Relaxed structures from a DFT study of these cases:
- In in place of one Cu atom 1.0 Å below the Al-terminated θ-CuAl2(001) surface
- In in place of one Cu atom 3.5 Å below the Al-terminated θ-CuAl2(001) surface

They can include metastable forms, forms that only their symmetry keeps from distorting, and reference structures, such as a clean host or a free molecule. Many lattices were held, and may come from another functional. Learned potentials proposed many of the starting structures, and made any amorphous part.

A slab (48 Al, 19 Cu and 1 In atoms), relaxed in rev-vdW-DF2 with the first 24 atoms held:
68
Lattice="8.5418 0 0 0 8.5418 0 0 0 25.7" pbc="T T F"
Al 2.135 0.783 5.5
Al 5.054 2.135 5.5
Al 7.758 2.135 5.5
Al 2.135 3.488 5.5
Al 6.406 5.054 5.5
Al 0.783 6.406 5.5
Al 3.488 6.406 5.5
Al 6.406 7.758 5.5
Cu 0 0 6.717
Cu 4.271 0 6.717
Cu 0 4.271 6.717
Cu 4.271 4.271 6.717
Al 6.406 0.783 7.934
Al 0.783 2.135 7.934
Al 3.488 2.135 7.934
Al 6.406 3.488 7.934
Al 2.135 5.054 7.934
Al 5.054 6.406 7.934
Al 7.758 6.406 7.934
Al 2.135 7.758 7.934
Cu 0 0 9.15
Cu 4.271 0 9.15
Cu 0 4.271 9.15
Cu 4.271 4.271 9.15
Al 2.126 0.789 10.354
Al 5.059 2.145 10.354
Al 7.773 2.142 10.362
Al 2.129 3.503 10.362
Al 6.412 5.039 10.362
Al 0.769 6.4 10.362
Al 3.483 6.397 10.354
Al 6.416 7.754 10.355
Cu 4.27 0 11.517
Cu 0 0.001 11.56
Cu 0 4.271 11.596
Cu 4.271 4.271 11.56
Al 6.424 0.826 12.718
Al 3.445 2.155 12.718
Al 5.096 6.388 12.719
Al 2.116 7.717 12.718
Al 0.738 2.149 12.802
Al 6.419 3.533 12.802
Al 2.122 5.01 12.802
Al 7.803 6.394 12.801
Cu 4.27 0.001 13.85
Cu 8.541 0 13.992
Cu 4.271 4.272 13.992
Cu 0 4.272 14.101
Al 2.14 0.808 15.059
Al 5.076 2.13 15.06
Al 3.462 6.413 15.06
Al 6.398 7.735 15.059
Al 7.826 2.182 15.302
Al 2.09 3.559 15.302
Al 6.452 4.984 15.304
Al 0.71 6.361 15.305
Cu 4.269 0.001 16.231
Cu 8.54 0.002 16.471
Cu 4.27 4.272 16.472
Al 6.309 0.581 17.486
Al 1.065 1.947 17.534
Al 3.69 2.04 17.488
Al 6.212 3.205 17.536
Al 2.326 5.338 17.535
Al 4.848 6.503 17.487
Al 7.473 6.602 17.537
Al 2.229 7.963 17.486
In 8.538 4.276 18.543

A slab (48 Al, 19 Cu and 1 In atoms), relaxed in rev-vdW-DF2 with the first 24 atoms held:
68
Lattice="8.5418 0 0 0 8.5418 0 0 0 25.7" pbc="T T F"
Al 2.135 0.783 5.5
Al 5.054 2.135 5.5
Al 7.758 2.135 5.5
Al 2.135 3.488 5.5
Al 6.406 5.054 5.5
Al 0.783 6.406 5.5
Al 3.488 6.406 5.5
Al 6.406 7.758 5.5
Cu 0 0 6.717
Cu 4.271 0 6.717
Cu 0 4.271 6.717
Cu 4.271 4.271 6.717
Al 6.406 0.783 7.934
Al 0.783 2.135 7.934
Al 3.488 2.135 7.934
Al 6.406 3.488 7.934
Al 2.135 5.054 7.934
Al 5.054 6.406 7.934
Al 7.758 6.406 7.934
Al 2.135 7.758 7.934
Cu 0 0 9.15
Cu 4.271 0 9.15
Cu 0 4.271 9.15
Cu 4.271 4.271 9.15
Al 2.126 0.785 10.373
Al 5.03 2.137 10.359
Al 7.748 2.126 10.368
Al 2.137 3.502 10.353
Al 6.399 5.035 10.355
Al 0.781 6.413 10.374
Al 3.499 6.401 10.352
Al 6.412 7.755 10.374
Cu 8.536 0 11.61
Cu 4.265 4.27 11.576
Cu 8.536 4.265 11.562
Cu 4.267 8.536 11.564
Al 6.297 0.837 12.708
Al 0.837 2.23 12.695
Al 7.692 6.299 12.697
Al 2.231 7.693 12.696
Al 3.491 2.12 12.777
Al 6.408 3.491 12.776
Al 2.118 5.038 12.779
Al 5.039 6.414 12.781
Cu 4.264 4.267 13.986
Cu 8.531 4.258 14.039
Cu 4.26 8.539 14.047
In 8.538 8.533 14.214
Al 5.04 2.126 15.2
Al 2.122 3.484 15.198
Al 6.405 5.049 15.2
Al 3.484 6.407 15.206
Al 2.306 0.833 15.416
Al 7.692 2.306 15.409
Al 0.835 6.21 15.389
Al 6.217 7.706 15.409
Cu 4.26 4.267 16.436
Cu 8.53 4.267 16.663
Cu 4.256 8.53 16.681
Cu 8.529 0.012 16.888
Al 6.354 0.978 17.571
Al 0.972 2.174 17.569
Al 3.642 2.199 17.638
Al 6.328 3.649 17.636
Al 2.191 4.885 17.636
Al 4.91 6.328 17.628
Al 7.577 6.375 17.565
Al 2.145 7.548 17.568
